Relaxed surfaces of Tc2SiMo (P4/mmm)

Miller indices refer to the conventional cell with roughly a = 3.0 Å, c = 12.0 Å. A slab's termination, or an adsorbate's site, needn't be the most stable one. Unless it was free, the lattice is the bulk crystal's, which may come from another functional.

A (001) slab (4 Mo, 4 Si and 8 Tc atoms), relaxed in PBEsol with the first 6 atoms held:
16
Lattice="4.288 0 0 0 4.288 0 0 0 26.5752" pbc="T T F"
Tc 0 0 11.593
Tc 2.144 2.144 11.593
Mo 2.144 0 13.127
Mo 0 2.144 13.127
Tc 0 0 14.697
Tc 2.144 2.144 14.697
Si 2.144 0 7.651
Tc 0 0 8.822
Tc 2.144 2.144 8.822
Si 0 2.144 10.014
Si 2.144 0 10.207
Mo 0 2.144 16.246
Mo 2.144 0 16.339
Tc 0 0 17.768
Tc 2.144 2.144 17.768
Si 0 2.144 18.968

A (001) slab (2 Mo, 2 Si and 4 Tc atoms), relaxed in PBEsol with the first 3 atoms held:
8
Lattice="3.0321 0 0 0 3.0321 0 0 0 25.092" pbc="T T F"
Tc 0 0 11.593
Mo 1.516 1.516 13.127
Tc 0 0 14.697
Si 1.516 1.516 7.533
Tc 0 0 8.717
Si 1.516 1.516 10.17
Mo 1.516 1.516 16.335
Tc 0 0 17.651

A (110) slab (10 Mo, 10 Si and 20 Tc atoms), relaxed in PBEsol:
40
Lattice="4.288 0 0 0 11.9952 0 0 0 23.1561" pbc="T T F"
Mo 2.144 4.3 7.209
Mo 2.144 7.695 7.209
Si 2.144 1.425 7.282
Si 2.144 10.57 7.282
Tc 0 2.868 7.438
Tc 0 5.998 7.405
Tc 0 9.127 7.438
Tc 0 0 7.47
Tc 2.144 5.998 9.329
Mo 0 4.419 9.355
Mo 0 7.576 9.355
Tc 2.144 0 9.506
Si 0 1.407 9.51
Tc 2.144 2.939 9.46
Tc 2.144 9.056 9.46
Si 0 10.589 9.51
Tc 0 0 11.578
Si 2.144 1.421 11.578
Tc 0 2.928 11.578
Mo 2.144 4.442 11.578
Tc 0 5.998 11.578
Mo 2.144 7.553 11.578
Tc 0 9.068 11.578
Si 2.144 10.574 11.578
Tc 2.144 0 13.65
Si 0 1.407 13.647
Si 0 10.589 13.647
Tc 2.144 2.939 13.696
Tc 2.144 9.056 13.696
Mo 0 4.419 13.801
Tc 2.144 5.998 13.828
Mo 0 7.576 13.801
Tc 0 0 15.686
Tc 0 2.868 15.718
Tc 0 9.127 15.718
Tc 0 5.998 15.751
Si 2.144 1.425 15.874
Mo 2.144 4.3 15.947
Mo 2.144 7.695 15.947
Si 2.144 10.57 15.874

A (104) slab (10 Mo, 10 Si and 20 Tc atoms), relaxed in PBEsol:
40
Lattice="3.0321 0 0 0 17.0583 0 0 0 23.2592" pbc="T T F"
Mo 1.516 4.238 7.235
Tc 0 6.454 7.227
Tc 0 1.911 7.384
Mo 1.516 8.611 7.374
Si 1.516 16.893 7.451
Tc 0 10.717 7.575
Si 1.516 12.795 7.645
Tc 0 14.856 7.604
Tc 0 4.106 9.31
Mo 1.516 6.349 9.29
Mo 1.516 1.929 9.415
Tc 0 8.548 9.495
Si 1.516 10.689 9.569
Si 1.516 14.79 9.588
Tc 0 16.861 9.586
Tc 0 12.786 9.709
Mo 1.516 4.27 11.512
Tc 0 6.389 11.532
Tc 0 2.062 11.63
Si 1.516 8.528 11.553
Tc 0 10.591 11.63
Si 1.516 12.654 11.707
Tc 0 14.792 11.727
Mo 1.516 16.912 11.748
Tc 0 8.396 13.55
Tc 0 4.321 13.674
Si 1.516 6.392 13.671
Si 1.516 10.492 13.69
Mo 1.516 2.195 13.845
Tc 0 12.634 13.764
Tc 0 0.017 13.949
Mo 1.516 14.833 13.97
Si 1.516 8.386 15.615
Tc 0 6.325 15.655
Tc 0 10.465 15.685
Si 1.516 4.289 15.808
Tc 0 2.213 15.875
Mo 1.516 12.571 15.885
Tc 0 14.728 16.032
Mo 1.516 16.944 16.024

A (103) slab (20 Mo, 20 Si and 40 Tc atoms), relaxed in PBEsol:
80
Lattice="3.0321 0 0 0 30.1084 0 0 0 26.66" pbc="T T F"
Mo 1.516 2.321 7.316
Tc 0 4.27 7.371
Mo 1.516 17.561 7.615
Tc 0 0.224 7.871
Tc 0 15.446 7.996
Si 1.516 28.309 8.232
Si 1.516 13.38 8.303
Tc 0 26.339 8.701
Tc 0 11.4 8.75
Si 1.516 9.416 9.093
Si 1.516 24.332 9.059
Mo 1.516 5.288 9.194
Mo 1.516 20.162 9.244
Tc 0 7.374 9.259
Tc 0 22.283 9.255
Tc 0 2.888 9.536
Tc 0 18.054 9.522
Mo 1.516 0.71 9.832
Mo 1.516 15.836 10.009
Tc 0 28.648 10.324
Tc 0 13.704 10.396
Si 1.516 11.624 10.706
Si 1.516 26.594 10.654
Tc 0 24.618 11.104
Tc 0 9.639 11.151
Si 1.516 7.548 11.257
Si 1.516 22.551 11.25
Tc 0 5.433 11.417
Tc 0 20.486 11.437
Mo 1.516 3.324 11.653
Mo 1.516 18.354 11.744
Tc 0 1.097 12.019
Tc 0 16.188 12.14
Mo 1.516 29.041 12.381
Mo 1.516 13.997 12.504
Tc 0 11.9 12.827
Tc 0 26.898 12.778
Si 1.516 24.811 13.135
Si 1.516 9.771 13.179
Tc 0 7.726 13.33
Tc 0 22.78 13.33
Si 1.516 5.68 13.481
Si 1.516 20.749 13.525
Tc 0 3.551 13.833
Tc 0 18.661 13.882
Mo 1.516 1.455 14.155
Mo 1.516 16.518 14.279
Tc 0 29.372 14.52
Tc 0 14.355 14.641
Mo 1.516 27.206 14.916
Mo 1.516 12.127 15.007
Tc 0 10.018 15.243
Tc 0 25.073 15.223
Si 1.516 7.903 15.403
Si 1.516 23.008 15.409
Tc 0 5.813 15.509
Tc 0 20.941 15.556
Si 1.516 3.827 15.954
Si 1.516 18.966 16.006
Tc 0 1.747 16.264
Tc 0 16.912 16.336
Mo 1.516 29.724 16.651
Mo 1.516 14.741 16.828
Tc 0 12.564 17.124
Tc 0 27.505 17.138
Tc 0 8.077 17.401
Tc 0 23.277 17.405
Mo 1.516 25.397 17.416
Mo 1.516 10.163 17.466
Si 1.516 6.035 17.566
Si 1.516 21.227 17.601
Tc 0 4.051 17.909
Tc 0 19.221 17.959
Si 1.516 2.072 18.357
Si 1.516 17.251 18.428
Tc 0 0.006 18.664
Tc 0 15.227 18.789
Mo 1.516 27.999 19.045
Tc 0 11.181 19.289
Mo 1.516 13.13 19.344
